Relaxed structures from a DFT study of Cu on Ga's site in GaP (F-43m)

They can include metastable forms and reference structures, such as a clean host or a free molecule. Learned potentials proposed many of the starting structures, and made any amorphous part.

A periodic cell (CuGa127P128, net moment 2 μB), relaxed in HSE06:
256
Lattice="-10.9302 10.9302 10.9302 10.9302 -10.9302 10.9302 10.9302 10.9302 -10.9302" pbc="T T T"
P 9.562 9.563 -6.839
Ga 5.465 5.465 -5.465
Ga 8.197 8.198 -5.471
P 6.835 4.101 -4.101
P 12.296 4.105 -4.104
P 4.101 6.836 -4.101
P 9.565 6.834 -4.102
P 6.834 9.566 -4.102
P 4.104 12.296 -4.104
Ga 5.469 2.738 -2.733
Ga 10.93 2.736 -2.735
Ga 16.397 2.73 -2.73
Ga 2.738 5.469 -2.733
Ga 8.2 5.468 -2.734
Ga 13.662 5.468 -2.736
Ga 5.468 8.201 -2.734
Ga 10.932 8.2 -2.736
Ga 2.736 10.93 -2.735
Ga 8.199 10.932 -2.736
Ga 5.468 13.662 -2.736
Ga 2.73 16.397 -2.73
P 6.833 1.368 -1.366
P 12.296 1.369 -1.367
P 4.123 4.123 -1.37
P 9.566 4.102 -1.366
P 15.029 4.099 -1.368
P 1.368 6.834 -1.366
P 6.842 6.842 -1.368
P 12.297 6.833 -1.367
P 4.102 9.566 -1.366
P 9.567 9.567 -1.368
P 1.369 12.296 -1.367
P 6.833 12.297 -1.367
P 4.099 15.029 -1.368
P 1.37 1.37 -1.287
Ga 5.466 0.004 0.002
Ga 10.93 0 -0.001
Ga 16.395 -0.004 0.002
Ga 8.199 2.735 0
Ga 13.661 2.735 0.001
Ga 2.755 2.755 -0.02
Ga 0.004 5.466 0.002
Ga 5.479 5.48 0.001
Ga 10.93 5.468 0.001
Ga 2.735 8.199 0
Ga 8.204 8.204 0.002
Ga 0 10.93 -0.001
Ga 5.468 10.931 0.001
Ga 2.735 13.662 0.001
Ga -0.004 16.395 0.002
P 1.324 -1.325 1.327
P -1.325 1.324 1.327
P 6.833 -1.366 1.365
P 12.295 -1.367 1.367
P 4.105 1.379 1.361
P 9.565 1.368 1.367
P 15.027 1.366 1.365
P 1.378 4.105 1.361
P 6.836 4.104 1.367
P 12.296 4.102 1.369
P -1.366 6.834 1.365
P 4.103 6.837 1.367
P 9.566 6.835 1.369
P 1.367 9.565 1.367
P 6.835 9.567 1.369
P -1.368 12.296 1.367
P 4.102 12.297 1.369
P 1.366 15.027 1.365
Ga 5.462 -2.729 2.728
Ga 10.93 -2.735 2.734
Ga 2.715 0.01 2.698
Ga 8.199 0 2.732
Ga 13.661 0.001 2.732
Ga 19.145 -0.01 2.698
Ga 0.01 2.715 2.698
Ga 5.469 2.736 2.732
Ga 10.93 2.735 2.735
Ga 16.398 2.729 2.728
Ga -2.729 5.462 2.728
Ga 2.735 5.469 2.732
Ga 8.2 5.468 2.735
Ga 13.662 5.468 2.737
Ga -0.001 8.199 2.732
Ga 5.468 8.201 2.735
Ga 10.93 8.2 2.739
Ga -2.735 10.93 2.734
Ga 2.735 10.931 2.735
Ga 8.2 10.931 2.739
Ga 0 13.662 2.732
Ga 5.468 13.663 2.737
Ga 2.729 16.399 2.728
Ga -0.01 19.145 2.698
P 6.829 -4.098 4.098
P 12.295 -4.101 4.103
P 4.087 -1.361 4.081
P 9.564 -1.367 4.099
P 15.027 -1.366 4.097
P 1.367 1.368 4.091
P 6.833 1.367 4.097
P 12.296 1.367 4.099
P 17.773 1.362 4.082
P -1.362 4.088 4.082
P 4.1 4.101 4.097
P 9.565 4.102 4.103
P 15.032 4.098 4.098
P -4.098 6.829 4.098
P 1.366 6.834 4.097
P 6.833 6.833 4.101
P 12.297 6.836 4.108
P -1.367 9.565 4.099
P 4.102 9.565 4.103
P 9.566 9.566 4.107
P -4.102 12.296 4.103
P 1.367 12.296 4.099
P 6.836 12.297 4.108
P -1.367 15.027 4.097
P 4.098 15.032 4.098
P 1.361 17.773 4.082
Ga 5.465 -5.465 5.465
Ga 10.931 -5.469 5.473
Ga 2.728 -2.728 5.454
Ga 8.196 -2.732 5.464
Ga 13.662 -2.732 5.465
Ga 0 0 5.454
Ga 5.458 0.003 5.455
Ga 10.93 0 5.466
Ga 16.402 -0.002 5.456
Ga -2.728 2.728 5.454
Ga 2.732 2.733 5.459
Ga 8.198 2.732 5.465
Ga 13.664 2.733 5.464
Ga -5.465 5.466 5.465
Ga 0.003 5.458 5.455
Ga 5.465 5.465 5.465
Ga 10.93 5.47 5.473
Ga -2.732 8.197 5.464
Ga 2.732 8.198 5.465
Ga 8.197 8.198 5.472
Ga -5.47 10.931 5.473
Ga 0 10.93 5.466
Ga 5.47 10.93 5.473
Ga -2.732 13.663 5.465
Ga 2.732 13.664 5.464
Ga -0.003 16.402 5.456
P 6.832 -6.832 6.835
P 12.299 -6.835 6.841
P 4.096 -4.096 6.825
P 9.563 -4.098 6.833
P 1.365 -1.365 6.826
P 6.826 -1.366 6.826
P 12.297 -1.365 6.832
P -1.365 1.365 6.826
P 4.096 1.365 6.828
P 9.564 1.366 6.832
P -4.096 4.096 6.825
P 1.365 4.096 6.828
P 6.829 4.095 6.83
P 12.297 4.099 6.833
P -6.833 6.833 6.835
P -1.366 6.826 6.826
P 4.095 6.829 6.83
P 9.561 6.835 6.842
P -4.099 9.563 6.833
P 1.365 9.564 6.832
P 6.835 9.561 6.842
P -6.835 12.3 6.841
P -1.366 12.297 6.832
P 4.099 12.297 6.833
Ga 10.956 -8.216 8.231
Ga 8.2 -5.467 8.2
Ga 5.462 -2.732 8.195
Ga 10.93 -2.732 8.199
Ga 2.73 -0.001 8.195
Ga 8.194 0.001 8.195
Ga -0.001 2.731 8.195
Ga 5.462 2.73 8.196
Ga 10.93 2.732 8.199
Ga -2.732 5.463 8.195
Ga 2.73 5.462 8.196
Ga 8.192 5.462 8.197
Ga -5.467 8.2 8.2
Ga 0 8.194 8.195
Ga 5.461 8.193 8.197
Ga 10.906 8.217 8.232
Ga -2.732 10.931 8.199
Ga 2.732 10.93 8.199
Ga 8.216 10.906 8.232
Ga -8.216 10.956 8.231
P 9.571 -6.832 9.565
P 6.831 -4.098 9.563
P 4.097 -1.367 9.563
P 9.561 -1.365 9.563
P 1.363 1.363 9.562
P 6.828 1.365 9.564
P -1.367 4.098 9.563
P 4.088 4.089 9.562
P 9.562 4.097 9.564
P -4.099 6.831 9.563
P 1.364 6.829 9.564
P 6.807 6.808 9.56
P 12.29 6.833 9.565
P -6.833 9.571 9.565
P -1.366 9.561 9.563
P 4.097 9.562 9.564
P 9.56 9.56 9.644
P 6.832 12.29 9.565
Ga 8.218 -8.218 10.921
Ga 5.47 -5.47 10.927
Ga 2.734 -2.734 10.931
Ga 8.195 -2.731 10.931
Ga 0 0 10.932
Ga 5.462 0 10.932
Ga -2.734 2.734 10.931
Ga 2.726 2.727 10.932
Ga 8.195 2.731 10.93
Ga -5.471 5.471 10.927
Ga 0 5.462 10.932
Ga 5.451 5.451 10.931
Ga -8.219 8.219 10.921
Ga -2.731 8.196 10.931
Ga 2.731 8.196 10.93
Ga 8.175 8.175 10.911
P 6.843 -6.843 12.294
P 4.102 -4.102 12.298
P 1.367 -1.367 12.3
P 6.828 -1.366 12.299
P -1.367 1.367 12.3
P 4.095 1.364 12.299
P -4.103 4.103 12.298
P 1.363 4.096 12.299
P 6.827 4.094 12.297
P -6.843 6.843 12.294
P -1.366 6.828 12.299
P 4.094 6.827 12.297
P 9.551 6.825 12.292
P 6.825 9.552 12.292
Ga 5.462 -2.732 13.667
Ga 2.73 0 13.669
Ga 0 2.73 13.669
Ga 5.462 2.73 13.665
Ga -2.732 5.463 13.667
Ga 2.73 5.463 13.665
Ga 8.194 5.461 13.662
Ga 5.461 8.195 13.662
P 4.094 -1.367 15.038
P 1.365 1.365 15.037
P -1.367 4.095 15.038
P 4.098 4.098 15.031
P 6.83 6.83 15.028
Ga 2.724 -2.724 16.414
Ga 0 0 16.411
Ga -2.724 2.724 16.414
Ga 2.733 2.733 16.402
P 1.358 -1.358 17.791
P -1.358 1.358 17.791
Cu 0 0.001 21.776

A periodic cell (CuGa127P128, charge -1, net moment 1 μB), relaxed in HSE06:
256
Lattice="-10.9302 10.9302 10.9302 10.9302 -10.9302 10.9302 10.9302 10.9302 -10.9302" pbc="T T T"
Ga 10.93 10.922 -10.922
P 9.559 12.291 -9.561
Ga 10.93 8.197 -8.197
P 12.302 6.835 -6.835
P 9.558 9.56 -6.835
Ga 10.93 5.472 -5.472
Ga 8.185 8.195 -5.47
Ga 10.93 10.922 -5.472
Ga 8.189 13.654 -5.47
P 6.825 4.101 -4.101
P 12.3 4.11 -4.11
P 9.559 6.833 -4.104
P 6.817 9.562 -4.106
P 9.56 12.285 -4.11
P 6.829 15.025 -4.102
Ga 5.468 2.729 -2.729
Ga 10.932 2.745 -2.745
Ga 16.398 2.735 -2.736
Ga 2.732 5.459 -2.731
Ga 8.194 5.466 -2.735
Ga 13.671 5.47 -2.74
Ga 5.451 8.193 -2.74
Ga 10.93 8.197 -2.738
Ga 8.189 10.925 -2.74
Ga 5.462 13.659 -2.736
Ga 2.736 16.396 -2.729
P 1.37 1.355 -1.355
P 6.838 1.365 -1.365
P 12.297 1.387 -1.387
P 17.755 1.363 -1.363
P 4.101 4.095 -1.362
P 9.563 4.103 -1.371
P 15.031 4.102 -1.369
P 1.365 6.829 -1.364
P 6.826 6.832 -1.37
P 12.299 6.832 -1.372
P 4.096 9.563 -1.365
P 9.561 9.562 -1.372
P 1.367 12.301 -1.361
P 6.829 12.292 -1.369
P 4.105 15.031 -1.363
P 1.37 17.764 -1.361
Ga 5.494 -0.014 0.014
Ga 10.951 0.013 -0.013
Ga 16.377 -0.001 0.001
Ga 2.741 2.724 0.006
Ga 8.204 2.731 0.004
Ga 13.662 2.733 -0.005
Ga 19.124 2.729 0.002
Ga 0.002 5.46 0.001
Ga 5.466 5.463 0.002
Ga 10.932 5.465 -0.004
Ga 2.73 8.196 0
Ga 8.195 8.196 -0.003
Ga -0.002 10.934 0.001
Ga 5.464 10.928 -0.001
Ga 10.928 10.929 -0.004
Ga 2.736 13.666 0.002
Ga -0.001 16.402 0.008
P 1.372 -1.37 1.37
P 6.873 -1.374 1.373
P 12.204 -1.374 1.374
P 17.745 -1.369 1.369
P 4.113 1.358 1.368
P 9.57 1.369 1.361
P 15.01 1.359 1.37
P 1.369 4.092 1.368
P 6.834 4.1 1.367
P 12.296 4.101 1.365
P 17.756 4.094 1.368
P -1.366 6.828 1.367
P 4.098 6.83 1.368
P 9.564 6.832 1.364
P 1.366 9.566 1.367
P 6.831 9.563 1.366
P -1.369 12.302 1.368
P 4.104 12.3 1.368
P 9.564 12.294 1.364
P 1.37 15.034 1.369
P -1.372 17.765 1.37
Ga 5.498 -2.733 2.733
Cu 10.93 -2.733 2.733
Ga 16.361 -2.733 2.733
Ga 2.744 -0.005 2.735
Ga 13.601 -0.027 2.704
Ga 19.116 -0.005 2.731
Ga 0 2.726 2.733
Ga 5.478 2.724 2.737
Ga 10.93 2.729 2.733
Ga 16.381 2.724 2.729
Ga 2.734 5.461 2.734
Ga 8.2 5.464 2.734
Ga 13.66 5.464 2.732
Ga 0 8.197 2.733
Ga 5.465 8.197 2.733
Ga 10.93 8.197 2.733
Ga -2.735 10.934 2.734
Ga 2.734 10.934 2.732
Ga 8.2 10.93 2.732
Ga 0 13.668 2.733
Ga 5.478 13.67 2.729
Ga 2.744 16.4 2.731
Ga 8.259 -0.027 2.762
P 6.873 -4.093 4.092
P 12.205 -4.092 4.092
P 17.745 -4.097 4.097
P 4.115 -1.369 4.097
P 9.656 -1.374 4.092
P 14.987 -1.374 4.093
P 1.37 1.36 4.097
P 6.85 1.359 4.096
P 12.29 1.369 4.105
P 17.747 1.358 4.098
P -1.369 4.092 4.098
P 4.104 4.094 4.098
P 9.564 4.101 4.101
P 15.026 4.1 4.099
P -4.099 6.83 4.098
P 1.366 6.828 4.098
P 6.831 6.832 4.1
P 12.296 6.832 4.102
P -1.366 9.566 4.098
P 4.098 9.564 4.098
P 9.564 9.563 4.102
P 1.369 12.302 4.098
P 6.834 12.295 4.099
P -1.371 15.034 4.097
P 4.113 15.036 4.098
Ga 13.601 -2.762 5.439
Ga 8.259 -2.704 5.439
Ga 5.494 -5.452 5.452
Ga 10.951 -5.479 5.479
Ga 16.377 -5.465 5.465
Ga 2.744 -2.731 5.461
Ga 5.483 -0.001 5.465
Ga 10.909 0.013 5.479
Ga 16.366 -0.014 5.452
Ga 2.736 2.729 5.464
Ga 8.197 2.733 5.471
Ga 13.656 2.731 5.462
Ga -0.002 5.46 5.465
Ga 5.464 5.466 5.467
Ga 10.928 5.465 5.47
Ga 16.394 5.463 5.464
Ga -2.731 8.196 5.466
Ga 2.73 8.198 5.466
Ga 8.195 8.198 5.469
Ga -5.464 10.928 5.467
Ga 0.002 10.934 5.465
Ga 5.466 10.931 5.464
Ga -2.737 13.666 5.464
Ga 2.741 13.671 5.46
P 6.838 -6.831 6.831
P 4.113 -4.098 6.824
P 9.57 -4.105 6.835
P 15.01 -4.096 6.825
P 1.37 -1.369 6.826
P 6.85 -1.37 6.825
P 12.29 -1.361 6.835
P 4.105 1.363 6.829
P 15.022 1.365 6.831
P 1.367 4.093 6.827
P 6.829 4.102 6.835
P 12.297 4.103 6.837
P -6.826 6.832 6.836
P -1.366 6.829 6.829
P 4.096 6.831 6.831
P 9.561 6.832 6.838
P -4.096 9.563 6.831
P 1.365 9.566 6.829
P 6.826 9.562 6.836
P -6.829 12.292 6.835
P -1.368 12.301 6.827
P 4.101 12.299 6.828
P 9.563 12.292 6.837
P 12.297 -6.853 6.853
P 9.563 1.387 6.853
Ga 10.932 -8.211 8.211
Ga 8.204 -5.462 8.197
Ga 5.478 -2.729 8.19
Ga 10.93 -2.733 8.195
Ga 2.736 -0.002 8.195
Ga 8.197 0.005 8.199
Ga 13.656 -0.004 8.197
Ga -0.002 2.719 8.185
Ga 5.462 2.735 8.201
Ga 10.928 2.745 8.211
Ga -2.733 5.459 8.197
Ga 2.725 5.468 8.199
Ga 8.189 5.47 8.206
Ga -5.452 8.193 8.206
Ga 0 8.197 8.201
Ga 5.451 8.201 8.206
Ga 10.93 8.197 8.204
Ga -8.19 10.925 8.206
Ga -2.726 10.926 8.199
Ga 2.732 10.935 8.197
Ga 8.194 10.928 8.201
P -1.368 4.077 9.543
P 9.563 -6.837 9.569
P 6.834 -4.099 9.566
P 4.104 -1.368 9.56
P 9.564 -1.365 9.567
P 1.367 1.361 9.559
P 6.829 1.369 9.568
P 4.092 4.099 9.565
P 9.56 4.11 9.576
P -4.08 6.834 9.571
P 1.36 6.825 9.561
P 6.817 6.833 9.572
P -6.817 9.562 9.572
P -1.361 9.57 9.561
P 4.079 9.561 9.571
P 9.559 9.561 9.57
Ga 5.466 -5.464 10.929
Ga 2.734 -2.732 10.927
Ga 8.2 -2.732 10.931
Ga 5.464 0.001 10.932
Ga -2.733 2.731 10.925
Ga 2.725 2.733 10.934
Ga 8.189 2.74 10.936
Ga -5.448 5.465 10.931
Ga -0.022 5.451 10.918
Ga 5.435 5.478 10.944
Ga -8.186 8.195 10.935
Ga 8.185 8.199 10.936
Ga -2.672 8.168 10.957
Ga 2.671 8.226 10.957
P 4.098 -4.098 12.296
P 1.366 -1.368 12.294
P 6.831 -1.366 12.298
P 4.096 1.365 12.297
P -4.08 4.105 12.3
P 1.36 4.095 12.291
P 6.817 4.106 12.299
P -6.815 6.833 12.299
P -1.275 6.838 12.304
P 4.056 6.838 12.304
Ga -2.672 5.491 13.634
Ga 8.195 -5.47 13.662
Ga 5.465 -2.733 13.663
Ga 2.73 0 13.665
Ga 0 2.735 13.663
Ga 5.451 2.74 13.667
Ga 2.671 5.491 13.692
Ga 8.185 5.469 13.665
P 4.098 -1.368 15.03
P 1.365 1.363 15.032
P 6.826 1.37 15.028
P -1.361 4.095 15.036
P 4.079 4.105 15.027
Ga 2.734 -2.734 16.4
Ga 0.002 -0.001 16.4
Ga -2.726 2.733 16.392
Ga 2.732 2.731 16.401
P 1.369 -1.368 17.768

A periodic cell (CuGa127P128, charge -2), relaxed in HSE06:
256
Lattice="-10.9302 10.9302 10.9302 10.9302 -10.9302 10.9302 10.9302 10.9302 -10.9302" pbc="T T T"
Ga 10.93 8.198 -8.198
P 12.299 6.833 -6.833
P 9.561 9.562 -6.833
Ga 10.932 5.467 -5.467
Ga 8.19 8.194 -5.467
Ga 10.928 10.928 -5.467
Ga 8.192 13.658 -5.468
P 6.834 4.096 -4.096
P 12.297 4.103 -4.103
P 4.102 6.833 -4.095
P 9.563 6.831 -4.099
P 6.826 9.562 -4.102
P 9.562 12.292 -4.103
P 6.828 15.026 -4.102
Ga 5.472 2.725 -2.726
Ga 10.938 2.731 -2.731
Ga 16.402 2.74 -2.739
Ga 8.2 5.459 -2.728
Ga 13.668 5.468 -2.737
Ga 5.463 8.189 -2.734
Ga 10.93 8.198 -2.733
Ga 8.192 10.927 -2.737
Ga 5.457 13.656 -2.74
P 1.367 1.362 -1.362
P 6.836 1.361 -1.36
P 12.295 1.37 -1.37
P 17.764 1.369 -1.369
P 4.102 4.096 -1.364
P 9.565 4.094 -1.363
P 15.031 4.102 -1.369
P 6.835 6.83 -1.362
P 12.297 6.83 -1.366
P 4.095 9.563 -1.372
P 9.563 9.565 -1.366
P 6.828 12.294 -1.37
P 4.096 15.026 -1.369
P 1.367 17.761 -1.366
Ga 0.001 -0.003 0.002
Ga 5.484 -0.015 0.015
Ga 10.98 -0.035 0.036
Ga 16.388 0.004 -0.004
Ga 2.738 2.728 0.003
Ga 8.212 2.714 0.015
Ga 13.667 2.725 -0.004
Ga 5.469 5.459 0.003
Ga 10.933 5.458 0.002
Ga 2.731 8.194 -0.007
Ga 8.2 8.196 0.003
Ga 5.46 10.927 -0.006
Ga 2.729 13.658 -0.006
Ga -0.002 16.398 0.002
P 1.369 -1.368 1.368
P 6.852 -1.37 1.37
P 12.251 -1.411 1.411
P 17.754 -1.367 1.366
P 9.567 1.345 1.37
P -1.368 1.366 1.366
P 4.104 1.363 1.368
P 15.032 1.369 1.368
P 1.366 4.099 1.365
P 6.834 4.094 1.368
P 12.296 4.091 1.367
P -1.365 6.833 1.364
P 4.099 6.831 1.366
P 9.565 6.828 1.368
P 1.364 9.562 1.364
P 6.831 9.565 1.366
P -1.367 12.297 1.366
P 4.095 12.293 1.365
P 1.367 15.029 1.366
P 6.828 15.026 1.368
P -1.369 17.763 1.368
Ga 5.489 -2.733 2.733
Cu 10.93 -2.733 2.733
Ga 16.371 -2.733 2.732
Ga 2.739 -0.002 2.736
Ga 13.626 -0.036 2.682
Ga 19.12 -0.002 2.729
Ga -0.001 2.732 2.733
Ga 5.466 2.731 2.741
Ga 10.93 2.708 2.733
Ga 16.393 2.73 2.724
Ga -2.731 5.467 2.731
Ga 2.73 5.467 2.734
Ga 8.199 5.458 2.736
Ga 13.661 5.458 2.729
Ga 0 8.198 2.733
Ga 5.465 8.198 2.733
Ga 10.93 8.198 2.733
Ga -2.731 10.928 2.734
Ga 2.73 10.928 2.731
Ga 8.199 10.937 2.729
Ga 0 13.663 2.733
Ga 5.466 13.664 2.724
Ga 2.739 16.397 2.729
Ga 8.233 -0.036 2.783
P 6.852 -4.095 4.095
P 12.252 -4.055 4.054
P 17.754 -4.099 4.099
P 4.106 -1.366 4.099
P 9.608 -1.411 4.054
P 15.008 -1.371 4.095
P 12.292 1.345 4.095
P 1.367 1.366 4.099
P 6.828 1.37 4.098
P 17.756 1.363 4.098
P -1.367 4.099 4.1
P 4.094 4.103 4.1
P 9.564 4.091 4.099
P 15.025 4.093 4.098
P -4.099 6.831 4.1
P 1.364 6.833 4.102
P 6.831 6.83 4.099
P 12.295 6.828 4.097
P -1.365 9.562 4.102
P 4.099 9.564 4.1
P 9.565 9.567 4.097
P -4.095 12.292 4.1
P 1.366 12.296 4.1
P 6.834 12.302 4.098
P -1.368 15.029 4.099
P 4.104 15.032 4.098
Ga 5.484 -5.45 5.45
Ga 10.98 -5.43 5.43
Ga 13.627 -2.783 5.43
Ga 8.233 -2.683 5.429
Ga 10.88 -0.036 5.43
Ga 16.376 -0.015 5.45
Ga 16.388 -5.47 5.47
Ga 2.74 -2.729 5.463
Ga 5.472 0.004 5.47
Ga 2.729 2.737 5.471
Ga 8.193 2.725 5.47
Ga 13.647 2.713 5.45
Ga -0.004 5.467 5.472
Ga 5.46 5.468 5.471
Ga 10.927 5.458 5.464
Ga 16.39 5.459 5.462
Ga -2.731 8.194 5.472
Ga 2.73 8.201 5.472
Ga 8.199 8.199 5.463
Ga 13.66 8.196 5.463
Ga -5.461 10.927 5.471
Ga 0.003 10.928 5.472
Ga 5.469 10.936 5.463
Ga -2.73 13.658 5.471
Ga 2.738 13.667 5.462
P 6.836 -6.826 6.826
P 12.295 -6.835 6.835
P 4.104 -4.098 6.828
P 9.568 -4.095 6.81
P 1.367 -1.366 6.831
P 6.828 -1.368 6.835
P 12.292 -1.371 6.81
P 4.096 1.369 6.835
P 9.565 1.369 6.835
P 15.023 1.36 6.826
P 1.364 4.102 6.837
P 6.828 4.101 6.835
P 12.295 4.093 6.828
P -1.367 6.831 6.839
P 4.095 6.832 6.837
P 9.563 6.83 6.831
P 15.025 6.83 6.828
P -4.096 9.563 6.837
P 1.366 9.564 6.839
P 6.835 9.565 6.828
P -6.829 12.294 6.834
P -1.365 12.293 6.837
P 4.101 12.299 6.829
Ga 10.938 -8.196 8.196
Ga 8.212 -5.45 8.179
Ga 13.667 -5.47 8.191
Ga 5.466 -2.724 8.196
Ga 10.93 -2.733 8.174
Ga 2.73 0.005 8.202
Ga 8.193 0.004 8.191
Ga 13.647 -0.015 8.178
Ga -0.009 2.734 8.199
Ga 5.458 2.739 8.205
Ga 10.921 2.731 8.196
Ga -2.738 5.461 8.205
Ga 2.717 5.48 8.217
Ga 8.192 5.468 8.202
Ga 13.659 5.459 8.193
Ga -5.464 8.189 8.199
Ga 0 8.197 8.221
Ga 5.463 8.206 8.199
Ga 10.93 8.198 8.198
Ga -8.192 10.927 8.202
Ga -2.718 10.915 8.217
Ga 2.737 10.935 8.205
Ga 8.2 10.936 8.193
P 9.565 -6.828 9.559
P 6.834 -4.098 9.559
P 12.296 -4.099 9.557
P 4.095 -1.365 9.568
P 9.564 -1.367 9.557
P 1.365 1.371 9.567
P 6.828 1.369 9.567
P 12.295 1.363 9.559
P -1.365 4.095 9.56
P 4.093 4.104 9.57
P 9.562 4.103 9.568
P -4.103 6.833 9.561
P 1.362 6.835 9.585
P 6.826 6.833 9.567
P -6.827 9.563 9.567
P -1.363 9.56 9.585
P 4.102 9.562 9.561
P 9.562 9.564 9.564
Ga 8.2 -8.193 10.925
Ga 5.469 -5.462 10.925
Ga 10.933 -5.463 10.923
Ga 2.73 -2.731 10.933
Ga 8.199 -2.729 10.923
Ga -0.004 0.007 10.932
Ga 5.46 0.005 10.933
Ga 10.926 -0.002 10.923
Ga -2.738 2.739 10.926
Ga 8.192 2.737 10.933
Ga 2.717 2.752 10.945
Ga -5.459 5.46 10.926
Ga 5.445 5.48 10.945
Ga -8.191 8.194 10.932
Ga 8.19 8.201 10.932
Ga -0.051 5.5 10.965
Ga -2.698 8.148 10.966
Ga 2.696 8.248 10.966
P 6.835 -6.828 12.296
P 4.098 -4.1 12.296
P 1.364 -1.364 12.298
P 6.831 -1.366 12.296
P -1.366 1.373 12.297
P 4.096 1.371 12.298
P 1.362 4.119 12.3
P 6.826 4.102 12.298
P -6.825 6.832 12.297
P 4.077 6.835 12.301
P -1.322 6.876 12.341
Ga -2.697 5.501 13.612
Ga 5.465 -2.733 13.663
Ga 2.73 0.007 13.666
Ga 5.463 2.734 13.671
Ga 0 2.756 13.663
Ga 2.697 5.5 13.713
Ga 8.19 5.467 13.666
P 4.099 -1.365 15.03
P 1.366 1.374 15.029
P -1.363 4.12 15.025
P 4.102 4.095 15.028
Ga 0.003 0.007 16.394
Ga 2.737 2.74 16.4
Ga -2.718 2.752 16.38
P 1.366 -1.365 17.762
P -1.366 1.371 17.759
